Relaxed structures from a DFT study of the gas-phase silylation ScCp2Cl + SiH4 → Sc(SiH3)Cp2 + HCl

They can include metastable forms and fragments. Learned potentials proposed many of the starting structures.

A free molecule (10 C, 13 H, 1 Sc and 1 Si atoms, singlet), relaxed in ωB97X-D3(BJ):
25
pbc="F F F"
Sc -0.031 0 0.049
C 0.612 -1.065 -2.043
H 1.617 -1.477 -2.148
C -0.529 -1.755 -1.566
H -0.559 -2.792 -1.226
C -1.629 -0.859 -1.583
H -2.652 -1.092 -1.29
C -1.162 0.388 -2.074
H -1.766 1.288 -2.198
C 0.22 0.262 -2.358
H 0.871 1.048 -2.745
C 1.209 0.098 2.154
H 0.866 -0.501 2.998
C 0.794 1.42 1.86
H 0.08 2.004 2.441
C 1.449 1.831 0.671
H 1.343 2.8 0.18
C 2.271 0.762 0.23
H 2.907 0.765 -0.655
C 2.122 -0.31 1.148
H 2.624 -1.277 1.089
Si -2.25 -0.317 1.537
H -2.21 0.021 3.002
H -3.417 0.484 1.019
H -2.778 -1.727 1.511

The products' complex (10 C, 1 Cl, 14 H, 1 Sc and 1 Si atoms, singlet), relaxed in ωB97X-D3(BJ):
27
pbc="F F F"
Sc 0.116 -0.142 0.033
C 2.262 -0.057 1.213
H 2.816 -0.985 1.368
C 1.296 0.494 2.094
H 0.97 0.064 3.041
C 0.811 1.693 1.518
H 0.059 2.349 1.955
C 1.463 1.875 0.274
H 1.305 2.705 -0.416
C 2.364 0.793 0.087
H 3.019 0.645 -0.772
C -1.1 0.494 -1.997
H -1.699 1.406 -1.979
C 0.263 0.397 -2.351
H 0.904 1.222 -2.662
C 0.663 -0.957 -2.198
H 1.657 -1.358 -2.398
C -0.471 -1.699 -1.78
H -0.497 -2.771 -1.585
C -1.558 -0.805 -1.642
H -2.574 -1.063 -1.343
Cl -0.11 -2.554 1.404
Si -2.221 0.149 1.383
H -2.696 -1.277 1.719
H -1.327 -2.063 1.581
H -3.447 0.681 0.699
H -2.269 0.764 2.753
